Relaxed structures: P63/mmc Mg(0001) on Fd-3m LaRh2(111)

3 cells of Mg(0001) on 1 of LaRh2(111), with [01-10] along [10-1]; the film is strained by −0.9% and −0.9% in the plane and +0.5% along its normal. The learned potential PET-MAD placed the film on the substrate, for up to three pairs of terminations. DFT then relaxed up to 6 Å on each side of the interface, with the rest of the substrate held and the rest of the film rigid, and the same atoms of each slab alone.

The interface (6 La, 15 Mg and 12 Rh atoms), relaxed in r2SCAN+rVV10:
33
Lattice="5.3938 0 0 -2.6969 4.6712 0 0 0 38.4" pbc="T T F"
La 0.008 3.122 6.695
Rh 1.337 0.762 8.14
Rh 4.074 0.768 8.147
Rh 2.703 3.136 8.146
La -0.001 3.112 9.892
Rh 2.698 1.554 10.268
La 2.694 4.67 10.889
Rh 2.697 0 12.528
Rh -1.348 2.336 12.528
Rh 1.348 2.336 12.528
La 0.001 0.005 14.212
Rh -0.001 3.121 14.724
La 2.702 1.561 15.236
Rh -0.008 1.58 16.925
Rh -1.34 3.918 16.902
Rh 1.352 3.896 16.918
La 2.699 1.59 18.481
Rh -0.008 0.016 19.149
Mg -0.794 1.545 21.238
Mg 1.779 3.223 21.245
Mg -0.958 4.607 21.227
Mg 2.718 1.582 23.842
Mg 0.019 3.142 23.875
Mg 0.021 0.027 23.953
Mg 1.815 0.02 26.491
Mg -0.882 1.577 26.491
Mg 1.815 3.134 26.491
Mg 0.018 0.017 29.097
Mg 2.715 1.574 29.097
Mg 0.018 3.131 29.097
Mg 1.816 0.02 31.725
Mg -0.881 1.577 31.725
Mg 1.816 3.134 31.725

The slab of Fd-3m LaRh2(111) alone (6 La and 12 Rh atoms), relaxed in r2SCAN+rVV10:
18
Lattice="5.3938 0 0 -2.6969 4.6712 0 0 0 25.6" pbc="T T F"
La 0.008 3.122 6.663
Rh 1.337 0.762 8.108
Rh 4.074 0.768 8.115
Rh 2.703 3.136 8.114
La -0.001 3.112 9.859
Rh 2.698 1.554 10.235
La 2.694 4.67 10.857
Rh 2.697 0 12.496
Rh -1.348 2.336 12.496
Rh 1.348 2.336 12.496
La 5.391 0.004 14.161
Rh -0.007 3.12 14.707
La 2.699 1.559 15.25
Rh 0.008 1.574 16.901
Rh -1.339 3.894 16.893
Rh 1.343 3.889 16.897
La 2.704 1.575 18.661
Rh 5.382 0.007 18.967

The strained slab of P63/mmc Mg(0001) alone (15 Mg atoms), relaxed in r2SCAN+rVV10:
15
Lattice="5.3938 0 0 -2.6969 4.6712 0 0 0 24" pbc="T T F"
Mg 1.819 0.036 6.77
Mg -0.877 1.591 6.768
Mg 1.821 3.15 6.769
Mg 0.022 0.031 9.401
Mg 2.719 1.588 9.394
Mg 0.022 3.145 9.396
Mg 1.82 0.033 11.997
Mg -0.876 1.59 11.997
Mg 1.82 3.147 11.997
Mg 0.023 0.029 14.604
Mg 2.72 1.586 14.604
Mg 0.023 3.143 14.604
Mg 1.821 0.033 17.231
Mg -0.876 1.59 17.231
Mg 1.821 3.147 17.231

The interface (6 La, 15 Mg and 12 Rh atoms), relaxed in r2SCAN+rVV10:
33
Lattice="5.3938 0 0 -2.6969 4.6712 0 0 0 38.4" pbc="T T F"
Rh 0.007 0.001 6.608
La 0 3.104 6.835
Rh 1.365 0.775 8.646
Rh 4.032 0.78 8.642
Rh 2.696 3.092 8.638
La -0.002 3.107 10.238
Rh 2.698 1.551 10.848
La 2.695 4.665 11.376
Rh 2.697 0 13.05
Rh -1.348 2.336 13.05
Rh 1.348 2.336 13.05
La 5.391 0 14.68
Rh -0.009 3.116 15.28
La 2.703 1.549 15.574
Rh 0.007 1.544 17.444
Rh 1.359 3.885 17.448
Rh -1.34 3.881 17.486
La 2.706 1.544 18.611
Mg 0.013 3.096 19.944
Mg -2.69 4.661 20.038
Mg 2.663 1.618 21.709
Mg 1.287 4 23.643
Mg 1.247 0.883 24.187
Mg -1.39 2.474 24.192
Mg 3.079 0.914 26.72
Mg 0.382 2.471 26.72
Mg -2.315 4.028 26.72
Mg 1.281 0.91 29.326
Mg -1.416 2.467 29.326
Mg 1.281 4.024 29.326
Mg 3.079 0.914 31.954
Mg 0.383 2.471 31.954
Mg -2.314 4.028 31.954
